Relaxed structures from a DFT study of I on Te's site in free-standing monolayer 2H-MoTe2

They can include metastable forms and reference structures, such as a clean host or a free molecule. Learned potentials proposed many of the starting structures, and made any amorphous part.

A slab (IMo36Te71, charge -1), relaxed in r2SCAN+rVV10:
108
Lattice="21.2375 0 0 -10.6187 18.3922 0 0 0 20" pbc="T T F"
Te 17.615 2.003 8.091
Te 7.09 2.042 8.185
Te 10.614 2.035 8.182
Te 14.143 2.035 8.207
Te 3.57 2.053 8.172
Te 1.813 5.13 8.187
Te 5.328 5.106 8.206
Te 8.86 5.11 8.19
Te 12.394 5.103 8.177
Te 15.942 5.084 8.19
Te -3.526 8.149 8.178
Te 0.013 8.189 8.166
Te 3.542 8.188 8.206
Te 7.088 8.179 8.181
Te 10.628 8.176 8.185
Te 14.172 8.16 8.195
Te -5.31 11.234 8.182
Te -1.772 11.227 8.201
Te 1.768 11.25 8.179
Te 8.855 11.249 8.19
Te 12.39 11.243 8.18
Te 5.312 11.25 8.189
Te -7.087 14.311 8.189
Te -3.549 14.304 8.179
Te -0.012 14.304 8.184
Te 3.525 14.305 8.184
Te 7.079 14.321 8.186
Te 10.615 14.329 8.199
Te -8.874 17.399 8.198
Te -5.326 17.381 8.209
Te -1.778 17.366 8.186
Te 1.752 17.363 8.176
Te 5.285 17.36 8.197
Te 8.838 17.412 8.224
Te 0.008 2.125 8.294
Te -1.713 5.04 8.3
Mo 0.017 0.003 10.013
Mo 3.515 0.033 9.995
Mo 7.086 0.006 9.983
Mo 17.632 0.053 9.993
Mo 19.221 2.884 10.001
Mo 5.33 3.036 9.994
Mo 15.951 3.019 9.992
Mo 1.938 3.131 10.015
Mo 8.857 3.059 9.98
Mo 12.363 3.07 9.98
Mo 3.565 6.14 9.996
Mo 7.101 6.143 9.983
Mo 10.636 6.13 9.978
Mo 14.16 6.101 9.98
Mo 17.677 6.137 9.987
Mo 0.123 6.211 10
Mo -5.289 9.192 9.976
Mo -1.759 9.167 9.982
Mo 1.748 9.229 9.985
Mo 5.332 9.208 9.98
Mo 8.853 9.196 9.978
Mo 12.395 9.202 9.976
Mo -3.551 12.267 9.977
Mo 0.006 12.267 9.979
Mo 3.529 12.268 9.979
Mo 7.082 12.277 9.979
Mo 10.63 12.271 9.98
Mo 14.154 12.257 9.977
Mo -8.846 15.343 9.99
Mo -5.312 15.319 9.981
Mo -1.784 15.321 9.978
Mo 1.754 15.331 9.978
Mo 5.292 15.312 9.981
Mo 8.835 15.339 9.991
Mo -0.005 18.384 9.979
Mo 3.505 18.368 9.983
Te -1.739 5.07 11.689
Te 3.604 2.038 11.834
Te 7.104 2.039 11.785
Te 10.615 2.035 11.777
Te 14.131 2.034 11.762
I 0.013 2.121 11.764
Te 5.341 5.11 11.773
Te 8.865 5.11 11.769
Te 12.392 5.105 11.78
Te 15.933 5.09 11.779
Te 1.831 5.164 11.82
Te -3.533 8.16 11.784
Te 0.011 8.207 11.812
Te 3.549 8.204 11.765
Te 7.091 8.182 11.778
Te 10.629 8.177 11.768
Te 14.171 8.163 11.759
Te -5.31 11.233 11.77
Te -1.774 11.232 11.757
Te 8.854 11.247 11.766
Te 12.392 11.24 11.775
Te 1.768 11.256 11.782
Te 5.312 11.252 11.768
Te -7.078 14.299 11.775
Te -3.546 14.301 11.777
Te -0.012 14.304 11.772
Te 3.522 14.304 11.774
Te 7.07 14.31 11.78
Te 10.615 14.316 11.775
Te -8.847 17.369 11.8
Te -5.315 17.372 11.764
Te -1.774 17.362 11.774
Te 1.748 17.36 11.784
Te 5.276 17.353 11.776
Te 8.814 17.386 11.774
Te 17.585 1.987 11.909

A slab (IMo36Te71, charge -1, net moment 2 μB), relaxed in r2SCAN+rVV10:
108
Lattice="21.2375 0 0 -10.6187 18.3922 0 0 0 20" pbc="T T F"
Te 3.587 2.026 8.161
Te 7.092 2.034 8.191
Te 10.618 2.034 8.181
Te 14.144 2.034 8.191
Te 17.649 2.026 8.161
Te -1.765 5.101 8.222
Te 1.764 5.101 8.222
Te 5.311 5.097 8.196
Te 8.85 5.105 8.179
Te 12.386 5.105 8.179
Te 15.925 5.097 8.196
Te -3.536 8.169 8.188
Te -0.001 8.188 8.175
Te 3.535 8.169 8.188
Te 7.077 8.169 8.182
Te 10.618 8.173 8.18
Te 14.159 8.169 8.182
Te -5.309 11.237 8.18
Te -1.77 11.238 8.182
Te 1.769 11.238 8.182
Te 5.307 11.237 8.18
Te 8.849 11.242 8.18
Te 12.387 11.242 8.18
Te -7.079 14.306 8.185
Te -3.536 14.3 8.18
Te -0.001 14.299 8.18
Te 3.535 14.3 8.18
Te 7.077 14.307 8.185
Te 10.618 14.318 8.192
Te -8.838 17.385 8.204
Te -5.296 17.363 8.194
Te -1.764 17.36 8.178
Te 1.762 17.36 8.178
Te 5.295 17.363 8.194
Te 8.837 17.385 8.204
Te -0.001 2.076 8.287
Mo 3.578 0.016 9.996
Mo 17.658 0.016 9.996
Mo 1.938 3.049 10.005
Mo 5.324 3.042 9.991
Mo 15.912 3.043 9.991
Mo 19.297 3.05 10.006
Mo 8.861 3.064 9.976
Mo 12.375 3.064 9.976
Mo 3.555 6.137 9.987
Mo 7.087 6.125 9.977
Mo 10.618 6.128 9.973
Mo 14.149 6.125 9.977
Mo 17.681 6.137 9.987
Mo -0.001 6.193 9.998
Mo -5.312 9.198 9.974
Mo -1.762 9.203 9.98
Mo 1.76 9.203 9.98
Mo 5.31 9.197 9.974
Mo 8.848 9.196 9.972
Mo 12.388 9.196 9.972
Mo -7.078 12.258 9.973
Mo -3.539 12.261 9.974
Mo -0.001 12.26 9.975
Mo 3.537 12.261 9.974
Mo 7.077 12.258 9.973
Mo 10.618 12.264 9.974
Mo -8.838 15.325 9.986
Mo -5.299 15.315 9.979
Mo -1.768 15.321 9.975
Mo 1.766 15.321 9.975
Mo 5.298 15.315 9.979
Mo 8.837 15.325 9.986
Mo 10.619 18.324 9.998
Mo -3.517 18.375 9.981
Mo -0.001 18.379 9.976
Mo 3.516 18.375 9.981
Te 3.62 2.017 11.839
Te 7.107 2.032 11.772
Te 10.618 2.034 11.77
Te 14.128 2.032 11.772
Te 17.616 2.017 11.839
I -0.001 2.08 11.823
Te -1.784 5.131 11.77
Te 1.782 5.131 11.77
Te 5.322 5.104 11.773
Te 8.854 5.107 11.77
Te 12.382 5.107 11.77
Te 15.914 5.105 11.773
Te -3.543 8.182 11.771
Te -0.001 8.207 11.797
Te 3.542 8.182 11.771
Te 7.08 8.173 11.765
Te 10.618 8.174 11.763
Te 14.156 8.173 11.765
Te -5.31 11.238 11.767
Te -1.771 11.244 11.77
Te 1.77 11.244 11.77
Te 5.308 11.237 11.766
Te 8.848 11.239 11.765
Te 12.388 11.239 11.765
Te -7.072 14.295 11.772
Te -3.533 14.297 11.772
Te -0.001 14.299 11.77
Te 3.532 14.297 11.772
Te 7.071 14.295 11.772
Te 10.618 14.305 11.77
Te -8.822 17.358 11.783
Te -5.285 17.354 11.776
Te -1.759 17.356 11.777
Te 1.758 17.356 11.777
Te 5.283 17.354 11.776
Te 8.821 17.358 11.782

A slab (IMo36Te71, charge -1), relaxed in HSE06:
108
Lattice="21.0747 0 0 -10.5374 18.2512 0 0 0 20" pbc="T T F"
Te 3.571 1.994 8.162
Te 7.044 2.02 8.189
Te 10.529 2.02 8.184
Te 14.016 2.017 8.2
Te 17.483 2.026 8.151
Te 1.744 5.046 8.242
Te -1.768 5.075 8.223
Te 5.269 5.053 8.203
Te 8.781 5.072 8.185
Te 12.283 5.072 8.183
Te 15.79 5.066 8.204
Te -3.512 8.114 8.189
Te -0.002 8.131 8.171
Te 3.509 8.108 8.19
Te 7.022 8.113 8.187
Te 10.533 8.12 8.184
Te 14.046 8.116 8.19
Te -5.265 11.152 8.183
Te -1.755 11.152 8.189
Te 1.758 11.151 8.186
Te 5.271 11.161 8.182
Te 8.784 11.174 8.193
Te 12.293 11.162 8.179
Te -7.012 14.187 8.195
Te -3.502 14.186 8.179
Te 0 14.187 8.183
Te 3.511 14.196 8.193
Te 7.028 14.219 8.18
Te 10.547 14.23 8.203
Te -8.713 17.219 8.151
Te -5.24 17.223 8.204
Te -1.749 17.223 8.182
Te 1.736 17.225 8.177
Te 5.228 17.231 8.176
Te -0.012 2.053 8.301
Te 8.787 17.315 8.273
Mo 17.426 0.05 9.995
Mo 1.936 2.979 10.007
Mo 5.292 3.006 9.989
Mo 8.788 3.043 9.974
Mo 12.264 3.046 9.974
Mo 15.765 3.026 9.989
Mo 19.097 3.036 10.005
Mo 3.532 6.095 9.984
Mo 7.031 6.081 9.974
Mo 10.533 6.09 9.97
Mo 14.027 6.087 9.975
Mo 17.536 6.108 9.985
Mo -0.016 6.165 9.994
Mo -5.267 9.134 9.972
Mo -1.75 9.132 9.978
Mo 1.749 9.129 9.977
Mo 5.268 9.135 9.971
Mo 8.778 9.134 9.969
Mo 12.287 9.139 9.97
Mo -3.51 12.169 9.972
Mo 0.002 12.167 9.972
Mo 3.513 12.163 9.971
Mo 7.018 12.189 9.97
Mo 10.554 12.184 9.973
Mo 14.053 12.155 9.972
Mo -8.742 15.23 9.988
Mo -5.243 15.186 9.978
Mo -1.753 15.197 9.973
Mo 1.742 15.208 9.973
Mo 5.268 15.213 9.976
Mo 8.768 15.205 9.981
Mo -10.351 18.165 10.005
Mo -6.992 18.24 9.995
Mo -3.48 18.245 9.978
Mo -0.006 18.239 9.973
Mo 3.468 18.223 9.979
I -0.016 2.064 11.747
Te 1.767 5.08 11.746
Te 8.782 11.17 11.748
Te 8.77 17.28 11.71
Te 3.606 1.981 11.837
Te 7.059 2.019 11.77
Te 10.529 2.02 11.762
Te 14.001 2.015 11.76
Te 17.448 2.017 11.849
Te -1.786 5.106 11.767
Te 5.28 5.062 11.76
Te 8.784 5.074 11.76
Te 12.278 5.074 11.762
Te 15.779 5.074 11.761
Te -3.519 8.127 11.766
Te -0.001 8.149 11.795
Te 3.517 8.121 11.762
Te 7.024 8.117 11.754
Te 10.532 8.122 11.754
Te 14.043 8.119 11.754
Te -5.265 11.152 11.761
Te -1.756 11.157 11.759
Te 1.76 11.156 11.76
Te 5.272 11.161 11.757
Te 12.293 11.159 11.763
Te -7.003 14.175 11.762
Te -3.497 14.182 11.769
Te 0 14.186 11.762
Te 3.507 14.192 11.753
Te 7.022 14.207 11.771
Te 10.544 14.217 11.757
Te -8.683 17.195 11.846
Te -5.226 17.215 11.763
Te -1.744 17.22 11.767
Te 1.731 17.222 11.772
Te 5.213 17.22 11.791

A slab (IMo36Te71, charge -2, net moment 1 μB), relaxed in r2SCAN+rVV10:
108
Lattice="21.2375 0 0 -10.6187 18.3922 0 0 0 20" pbc="T T F"
Te 3.608 2.024 8.132
Te 17.634 2.023 8.14
Te 7.096 2.037 8.199
Te 10.619 2.036 8.178
Te 14.14 2.037 8.196
Te -1.764 5.086 8.245
Te 5.313 5.097 8.198
Te 8.851 5.109 8.182
Te 12.386 5.109 8.184
Te 15.923 5.095 8.199
Te -3.535 8.169 8.191
Te -0.001 8.198 8.156
Te 3.533 8.168 8.188
Te 7.075 8.172 8.184
Te 10.618 8.18 8.184
Te 14.16 8.173 8.183
Te -5.311 11.241 8.184
Te -1.772 11.238 8.188
Te 1.77 11.236 8.19
Te 5.308 11.239 8.183
Te 8.85 11.248 8.183
Te 12.385 11.25 8.185
Te -7.081 14.317 8.188
Te -3.536 14.301 8.18
Te 0 14.3 8.183
Te 3.535 14.3 8.178
Te 7.077 14.311 8.189
Te 10.616 14.327 8.187
Te -8.837 17.407 8.228
Te -5.287 17.362 8.189
Te -1.761 17.361 8.181
Te 1.761 17.36 8.182
Te 5.289 17.362 8.194
Te 8.829 17.392 8.209
Te -0.001 2.089 8.276
Te 1.759 5.082 8.251
Mo 17.641 0.038 9.994
Mo 3.617 0.05 9.994
Mo 1.975 2.977 10.004
Mo 5.312 3.036 9.991
Mo 15.921 3.033 9.991
Mo 19.273 2.989 10.006
Mo 8.871 3.066 9.976
Mo 12.368 3.064 9.976
Mo 3.565 6.142 9.986
Mo 7.088 6.13 9.977
Mo 10.617 6.133 9.973
Mo 14.149 6.132 9.977
Mo 17.672 6.139 9.987
Mo -0.006 6.237 9.996
Mo -5.313 9.198 9.974
Mo -1.752 9.197 9.98
Mo 1.752 9.193 9.98
Mo 5.308 9.197 9.974
Mo 8.843 9.2 9.972
Mo 12.394 9.2 9.972
Mo -7.079 12.267 9.973
Mo -3.54 12.267 9.974
Mo -0.002 12.262 9.975
Mo 3.54 12.268 9.974
Mo 7.077 12.261 9.973
Mo 10.615 12.28 9.975
Mo -5.295 15.318 9.978
Mo -1.77 15.319 9.975
Mo 1.771 15.317 9.975
Mo 5.293 15.315 9.978
Mo 8.843 15.326 9.986
Mo 12.388 15.322 9.985
Mo -3.516 18.373 9.981
Mo 0 18.389 9.976
Mo 3.515 18.377 9.98
Mo 10.59 18.366 10.001
Te -1.784 5.116 11.746
Te 1.78 5.112 11.739
Te 7.111 2.035 11.764
Te 10.619 2.036 11.773
Te 14.126 2.034 11.767
I -0.002 2.097 11.788
Te 5.323 5.104 11.77
Te 8.854 5.111 11.767
Te 12.382 5.111 11.765
Te 15.912 5.103 11.77
Te -3.542 8.182 11.768
Te -0.001 8.216 11.816
Te 3.54 8.181 11.77
Te 7.078 8.176 11.763
Te 10.618 8.181 11.759
Te 14.158 8.177 11.765
Te -5.311 11.241 11.763
Te -1.773 11.244 11.765
Te 1.771 11.242 11.762
Te 5.308 11.239 11.764
Te 8.849 11.245 11.762
Te 12.386 11.247 11.76
Te -7.074 14.306 11.769
Te -3.533 14.299 11.771
Te 0 14.3 11.766
Te 3.532 14.297 11.773
Te 7.07 14.3 11.768
Te 10.616 14.315 11.776
Te -8.82 17.381 11.757
Te -5.276 17.353 11.779
Te -1.757 17.358 11.772
Te 1.757 17.357 11.772
Te 5.278 17.354 11.774
Te 8.809 17.367 11.778
Te 3.64 2.011 11.868
Te 17.601 2.009 11.86

A slab (IMo36Te71, charge -2, net moment 1 μB), relaxed in r2SCAN+rVV10:
108
Lattice="21.2375 0 0 -10.6187 18.3922 0 0 0 20" pbc="T T F"
Te 3.61 2.09 8.114
Te 8.806 17.343 8.147
Te 7.099 2.045 8.198
Te 10.625 2.033 8.179
Te 14.151 2.031 8.186
Te 17.662 2.001 8.161
Te -1.74 5.07 8.236
Te 1.791 5.12 8.203
Te 5.329 5.121 8.196
Te 8.861 5.112 8.179
Te 12.396 5.106 8.18
Te 15.939 5.086 8.196
Te -3.531 8.159 8.184
Te 0.007 8.179 8.172
Te 3.54 8.178 8.185
Te 7.079 8.178 8.178
Te 10.623 8.179 8.179
Te 14.166 8.174 8.184
Te -5.311 11.247 8.181
Te -1.766 11.228 8.185
Te 1.771 11.234 8.179
Te 5.3 11.234 8.174
Te 8.836 11.233 8.173
Te 12.377 11.258 8.188
Te -7.082 14.338 8.203
Te -3.518 14.293 8.166
Te 0.006 14.292 8.177
Te 3.53 14.291 8.171
Te 7.062 14.292 8.192
Te 10.567 14.298 8.151
Te -5.277 17.369 8.182
Te -1.758 17.357 8.181
Te 1.766 17.354 8.177
Te 5.291 17.352 8.195
Te 0.04 2.057 8.297
Te -8.813 17.417 8.304
Mo 3.707 0.172 9.995
Mo 15.923 3.024 9.989
Mo 19.319 2.992 10.005
Mo 1.997 3.095 10.003
Mo 5.324 3.075 9.99
Mo 8.877 3.073 9.974
Mo 12.386 3.061 9.973
Mo 7.104 6.146 9.975
Mo 10.628 6.134 9.971
Mo 14.162 6.123 9.974
Mo 17.692 6.128 9.984
Mo 0.039 6.185 9.994
Mo 3.561 6.155 9.986
Mo -5.3 9.198 9.971
Mo -1.758 9.186 9.977
Mo 1.764 9.203 9.978
Mo 5.31 9.204 9.973
Mo 8.846 9.197 9.97
Mo 12.389 9.202 9.969
Mo 7.065 12.24 9.972
Mo -7.079 12.264 9.971
Mo -3.529 12.264 9.971
Mo 0.008 12.254 9.973
Mo 3.536 12.259 9.973
Mo 10.576 12.27 9.973
Mo 12.295 15.232 9.981
Mo -5.242 15.316 9.976
Mo -1.756 15.305 9.973
Mo 1.773 15.311 9.973
Mo 5.281 15.302 9.977
Mo 8.821 15.327 9.987
Mo 10.449 18.304 10.002
Mo -3.503 18.379 9.979
Mo 0.011 18.379 9.973
Mo 3.518 18.379 9.978
Mo 7.062 18.369 9.992
Te -1.763 5.102 11.748
Te -7.077 14.326 11.748
Te -8.799 17.385 11.673
Te 7.115 2.043 11.762
Te 10.625 2.033 11.767
Te 14.136 2.029 11.772
Te 17.628 1.988 11.836
I 0.042 2.061 11.774
Te 1.808 5.149 11.786
Te 5.34 5.129 11.771
Te 8.865 5.113 11.767
Te 12.393 5.108 11.764
Te 15.928 5.094 11.767
Te -3.538 8.172 11.768
Te 0.006 8.197 11.794
Te 3.547 8.191 11.772
Te 7.082 8.182 11.767
Te 10.624 8.18 11.76
Te 14.163 8.178 11.758
Te -5.311 11.247 11.76
Te -1.768 11.234 11.762
Te 1.771 11.239 11.77
Te 5.3 11.235 11.77
Te 8.835 11.23 11.77
Te 12.378 11.255 11.753
Te -3.514 14.289 11.781
Te 0.006 14.292 11.767
Te 3.526 14.288 11.776
Te 7.054 14.281 11.763
Te 10.569 14.286 11.808
Te 5.279 17.344 11.77
Te 8.777 17.319 11.846
Te -5.263 17.358 11.784
Te -1.752 17.354 11.769
Te 1.762 17.352 11.771
Te 3.644 2.084 11.886

A slab (IMo36Te71, charge -2, net moment 1 μB), relaxed in r2SCAN+rVV10:
108
Lattice="21.2375 0 0 -10.6187 18.3922 0 0 0 20" pbc="T T F"
Te 0.061 2.082 7.856
Te 3.57 2.031 7.959
Te 7.091 2.03 7.995
Te 10.627 2.037 7.996
Te 14.169 2.038 8.004
Te 1.768 5.127 7.982
Te 5.308 5.109 7.973
Te 8.852 5.105 7.994
Te 12.392 5.104 8.017
Te 15.914 5.122 7.995
Te -3.538 8.187 8
Te -0.016 8.161 7.999
Te 3.528 8.191 7.991
Te 7.073 8.179 7.998
Te 10.621 8.18 7.998
Te 14.167 8.187 8.017
Te -5.298 11.248 8.004
Te -1.765 11.236 8.022
Te 1.766 11.243 8.008
Te 5.301 11.246 7.996
Te 8.84 11.249 8.017
Te 12.399 11.25 8.021
Te -7.064 14.304 7.997
Te -3.534 14.309 8.021
Te 0.01 14.308 8.004
Te 3.556 14.321 8.025
Te 7.071 14.31 7.995
Te 10.626 14.296 8.005
Te -5.318 17.362 7.998
Te -1.761 17.365 8.005
Te 1.795 17.376 8.023
Te 5.364 17.397 8.022
Te 17.763 2.104 8.124
Te -1.805 5.03 8.127
Te -8.915 17.386 8.117
Te 8.957 17.405 8.15
Mo 1.786 3.034 9.697
Mo 3.572 0.011 9.803
Mo 10.622 0.005 9.798
Mo 14.191 0.003 9.815
Mo 12.386 3.041 9.799
Mo 5.32 3.07 9.77
Mo 8.856 3.058 9.786
Mo 15.849 3.128 9.82
Mo 3.556 6.145 9.769
Mo 7.073 6.124 9.777
Mo 10.61 6.136 9.791
Mo 14.16 6.14 9.803
Mo 0.005 6.15 9.809
Mo 17.603 6.192 9.819
Mo -5.291 9.222 9.806
Mo -1.766 9.185 9.81
Mo 1.752 9.195 9.795
Mo 5.297 9.205 9.788
Mo 8.847 9.191 9.792
Mo 12.386 9.196 9.799
Mo -7.047 12.274 9.806
Mo -3.538 12.261 9.807
Mo 0.007 12.273 9.804
Mo 3.542 12.257 9.8
Mo 7.048 12.27 9.802
Mo 10.618 12.263 9.805
Mo 8.838 15.218 9.821
Mo 12.41 15.227 9.821
Mo -5.312 15.333 9.807
Mo -1.751 15.328 9.803
Mo 1.769 15.326 9.805
Mo 5.332 15.347 9.815
Mo -3.539 18.377 9.792
Mo 17.702 0.011 9.85
Mo 0.047 0.316 9.889
Mo -1.527 2.914 9.883
Te 1.784 5.072 11.54
Te 7.072 2.043 11.571
Te 10.612 2.043 11.593
Te 14.146 2.041 11.618
Te 3.533 2.059 11.568
Te 17.69 2.097 11.59
Te -1.805 5.093 11.556
Te 5.304 5.106 11.568
Te 8.84 5.107 11.575
Te 12.379 5.107 11.579
Te 15.897 5.133 11.633
Te -3.542 8.201 11.624
Te 0 8.165 11.611
Te 3.531 8.167 11.577
Te 7.069 8.167 11.573
Te 10.614 8.174 11.588
Te 14.16 8.188 11.588
Te -5.299 11.248 11.608
Te -1.761 11.239 11.593
Te 1.77 11.235 11.591
Te 5.299 11.231 11.596
Te 8.837 11.236 11.581
Te 12.397 11.242 11.586
Te -7.051 14.294 11.626
Te -3.53 14.313 11.591
Te 0.007 14.308 11.604
Te 3.548 14.309 11.589
Te 7.063 14.29 11.63
Te 10.627 14.278 11.627
Te 8.914 17.348 11.569
Te -8.852 17.357 11.566
Te -5.309 17.378 11.604
Te -1.767 17.374 11.59
Te 1.78 17.376 11.589
Te 5.333 17.381 11.633
I -0.076 2.005 12.144

A slab (IMo36Te71, charge -2, net moment 3 μB), relaxed in r2SCAN+rVV10:
108
Lattice="21.2375 0 0 -10.6187 18.3922 0 0 0 20" pbc="T T F"
Te 3.742 1.747 7.883
Te 1.645 5.481 7.865
Te 7.205 1.935 8.005
Te -0.043 8.381 8.045
Te 3.519 8.369 8.001
Te 10.662 2.023 8.121
Te 5.119 4.997 8.11
Te 8.808 5.075 8.082
Te 12.392 5.097 8.122
Te 7.029 8.155 8.082
Te 10.602 8.157 8.115
Te 8.841 11.236 8.127
Te 12.382 11.231 8.146
Te 1.768 11.347 8.122
Te 5.317 11.3 8.118
Te -3.512 14.281 8.148
Te 0.026 14.334 8.141
Te 3.562 14.353 8.144
Te -5.212 17.252 8.094
Te -1.707 17.326 8.131
Te 1.814 17.377 8.144
Te 14.201 2.04 8.169
Te 17.753 2.017 8.196
Te 15.95 5.085 8.172
Te -3.528 8.166 8.164
Te 14.164 8.156 8.152
Te -5.31 11.234 8.157
Te -1.783 11.296 8.152
Te -7.08 14.298 8.177
Te 7.093 14.336 8.156
Te 10.604 14.303 8.176
Te -8.922 17.368 8.216
Te 5.353 17.389 8.201
Te 8.888 17.423 8.245
Te -1.74 5.004 8.273
Te 0.406 2.273 8.687
Mo 2.861 3.711 9.53
Mo 5.46 2.814 9.814
Mo 7.005 6.088 9.842
Mo 3.417 6.414 9.803
Mo 8.852 3.024 9.883
Mo 12.395 3.067 9.926
Mo 10.584 6.1 9.89
Mo 14.146 6.106 9.939
Mo -0.045 6.43 9.865
Mo -5.306 9.194 9.945
Mo 5.283 9.237 9.882
Mo 8.807 9.167 9.89
Mo 12.369 9.175 9.922
Mo -1.769 9.264 9.943
Mo 1.769 9.303 9.889
Mo 10.603 12.234 9.941
Mo 14.155 12.236 9.948
Mo 0.002 12.315 9.941
Mo 3.549 12.315 9.926
Mo 7.084 12.273 9.927
Mo -1.741 15.308 9.945
Mo 1.789 15.347 9.948
Mo -6.975 18.204 9.885
Mo -3.474 18.358 9.9
Mo 0.037 18.379 9.928
Mo 17.703 0.007 10.037
Mo 15.948 3.046 9.986
Mo 17.675 6.142 9.969
Mo -3.544 12.272 9.957
Mo -5.253 15.289 9.953
Mo 5.319 15.327 9.965
Mo 8.83 15.315 9.984
Mo 12.379 15.287 9.974
Mo 3.549 18.39 9.966
Mo 19.366 2.924 10.114
Mo 10.589 18.344 10.113
Te 3.506 1.981 11.525
Te 5.138 5.019 11.485
Te 1.697 5.16 11.506
Te 7.127 1.994 11.727
Te 10.615 2.047 11.702
Te 14.134 2.052 11.746
Te 8.764 5.088 11.651
Te 12.347 5.108 11.712
Te -1.703 5.153 11.694
Te 7.017 8.11 11.653
Te 10.572 8.14 11.684
Te -3.529 8.195 11.741
Te 14.143 8.16 11.718
Te 3.521 8.266 11.718
Te -5.315 11.227 11.745
Te 5.311 11.246 11.703
Te 8.826 11.19 11.71
Te 12.374 11.208 11.727
Te -1.766 11.282 11.746
Te 1.781 11.299 11.718
Te -7.057 14.276 11.74
Te 3.545 14.318 11.749
Te -5.232 17.336 11.739
Te -1.734 17.36 11.72
Te 15.921 5.115 11.756
Te 0.016 8.31 11.76
Te -3.509 14.295 11.76
Te 0.023 14.328 11.751
Te 7.07 14.274 11.759
Te 10.612 14.263 11.756
Te -8.775 17.319 11.763
Te 8.807 17.292 11.847
Te 1.776 17.378 11.751
Te 5.292 17.352 11.78
Te 17.591 2.009 11.896
I -0.113 1.952 12.135

A slab (IMo36Te71, charge +1), relaxed in HSE06:
108
Lattice="21.0747 0 0 -10.5374 18.2512 0 0 0 20" pbc="T T F"
Te 3.507 2.039 8.217
Te 7.024 2.031 8.196
Te 10.538 2.029 8.192
Te 14.052 2.031 8.193
Te 17.571 2.038 8.213
Te -1.761 5.057 8.213
Te 1.765 5.057 8.214
Te 5.271 5.07 8.205
Te 8.782 5.071 8.19
Te 12.293 5.072 8.188
Te 15.806 5.07 8.203
Te -3.514 8.109 8.194
Te 0.001 8.098 8.209
Te 3.517 8.108 8.196
Te 7.028 8.111 8.19
Te 10.538 8.112 8.19
Te 14.048 8.111 8.189
Te -1.756 11.149 8.193
Te 1.758 11.149 8.193
Te -5.269 11.153 8.194
Te 5.271 11.152 8.195
Te 8.784 11.151 8.191
Te 12.293 11.152 8.192
Te -7.028 14.195 8.197
Te -3.516 14.197 8.195
Te 0.001 14.195 8.195
Te 3.518 14.196 8.193
Te 7.031 14.194 8.196
Te 10.538 14.193 8.207
Te -8.793 17.236 8.218
Te -5.28 17.243 8.21
Te -1.76 17.239 8.194
Te 1.76 17.239 8.192
Te 5.282 17.243 8.209
Te 8.797 17.236 8.215
Te 0.002 2.027 8.252
Mo 3.494 0.011 10.002
Mo 7.025 0.007 9.987
Mo 10.539 0 9.98
Mo 14.05 0.007 9.984
Mo 17.584 0.011 9.999
Mo 5.276 3.041 9.997
Mo 8.781 3.045 9.981
Mo 12.296 3.046 9.979
Mo 15.802 3.039 9.993
Mo 1.778 3.054 10.023
Mo 19.298 3.054 10.021
Mo -3.512 6.088 9.994
Mo 0.001 6.059 9.999
Mo 3.514 6.087 9.996
Mo 7.031 6.087 9.984
Mo 10.539 6.083 9.978
Mo 14.045 6.087 9.981
Mo -1.762 9.122 9.985
Mo 1.764 9.122 9.986
Mo 5.274 9.122 9.982
Mo 8.782 9.125 9.98
Mo 12.295 9.125 9.979
Mo 15.804 9.122 9.98
Mo -3.511 12.167 9.981
Mo 0.001 12.162 9.98
Mo 3.513 12.167 9.981
Mo 7.031 12.165 9.982
Mo 10.537 12.16 9.985
Mo 14.047 12.166 9.983
Mo -8.777 15.204 9.998
Mo -5.274 15.206 9.988
Mo -1.759 15.211 9.981
Mo 1.762 15.211 9.98
Mo 5.276 15.205 9.986
Mo 8.779 15.206 9.997
Mo 10.538 18.227 10.024
I 0.001 2.028 11.812
Te 3.546 2.029 11.798
Te 7.041 2.029 11.779
Te 10.54 2.029 11.766
Te 14.037 2.029 11.776
Te 17.53 2.029 11.796
Te -1.773 5.097 11.796
Te 1.774 5.097 11.798
Te 5.284 5.078 11.779
Te 8.788 5.072 11.77
Te 12.29 5.072 11.77
Te 15.793 5.077 11.774
Te -3.52 8.122 11.777
Te 0.001 8.112 11.771
Te 3.522 8.123 11.778
Te 7.031 8.114 11.772
Te 10.539 8.11 11.766
Te 14.046 8.113 11.77
Te 8.782 11.147 11.773
Te 12.295 11.147 11.772
Te -5.268 11.151 11.768
Te -1.756 11.154 11.77
Te 1.758 11.154 11.771
Te 5.27 11.152 11.767
Te -7.018 14.181 11.78
Te -3.51 14.193 11.771
Te 0.002 14.195 11.765
Te 3.513 14.194 11.771
Te 7.02 14.182 11.779
Te 10.538 14.178 11.78
Te -8.765 17.208 11.798
Te -5.266 17.236 11.775
Te -1.753 17.237 11.77
Te 1.756 17.237 11.769
Te 5.268 17.237 11.77
Te 8.766 17.209 11.798
